Relaxed surfaces of Hf7N8 (P-1)

Miller indices refer to the conventional cell with roughly a = 5.5 Å, b = 5.5 Å, c = 6.4 Å, alpha = 90.0°, beta = 73.1°, gamma = 80.3°. A slab's termination, or an adsorbate's site, needn't be the most stable one. Unless it was free, the lattice is the bulk crystal's, which may come from another functional.

A (212) slab with OH added as an adsorbate (HHf28N32O), relaxed in r2SCAN with the first 30 atoms held:
62
Lattice="7.11 0 0 -1.385 11.3879 0 0 0 21.9599" pbc="T T F"
N 4.31 8.545 6.151
N 1.468 9.942 6.304
Hf 2.051 0.745 6.447
N 4.14 1.356 6.39
N 1.644 2.903 6.372
Hf 3.75 3.469 6.365
N 5.725 4.43 6.39
Hf 0.74 4.873 6.442
N 2.92 5.691 6.36
N 0.066 7.083 6.359
Hf 3.659 10.719 6.444
N -1.347 11.211 6.42
Hf 5.011 6.454 6.527
Hf 2.234 7.851 6.475
Hf -0.693 9.19 6.502
N 3.637 3.555 8.427
N 2.157 0.689 8.539
N 0.782 4.958 8.519
N 2.156 7.786 8.547
N 3.608 10.73 8.523
Hf 7.085 0.013 8.642
N 6.456 2.092 8.649
Hf 1.446 2.819 8.644
N 5.03 6.331 8.591
N -0.577 9.247 8.561
Hf 1.567 9.949 8.574
Hf 4.335 1.479 8.671
Hf 5.771 4.154 8.683
Hf 2.935 5.663 8.659
Hf 0.007 7.103 8.678
Hf 2.247 0.661 10.821
Hf 0.82 4.989 10.786
Hf 5.033 6.405 10.809
Hf 2.154 7.893 10.801
Hf -0.601 9.211 10.839
N 1.491 9.966 10.812
Hf 3.615 10.581 10.785
N 4.341 1.328 10.941
Hf 6.375 2.125 10.884
N 1.41 2.815 10.901
N 5.792 4.279 10.92
N 2.92 5.734 10.872
N -1.317 11.365 10.925
N 0.058 7.103 10.957
N 4.311 8.505 11.034
Hf 2.937 5.618 12.933
N 2.181 0.862 13.04
Hf 4.293 1.336 13.019
Hf 1.536 2.875 12.956
Hf 5.719 4.228 12.994
Hf -1.213 11.315 13.013
N 6.47 2.133 13.148
N 0.775 4.971 13.071
N 5.025 6.366 13.08
N 2.245 7.631 13.051
Hf 4.198 8.594 13.095
N -0.817 9.185 13.058
N 3.808 10.714 13.073
N 3.634 3.524 13.303
Hf 0.11 7.218 13.337
O 0.072 7.161 15.301
H 0.441 7.686 16.007
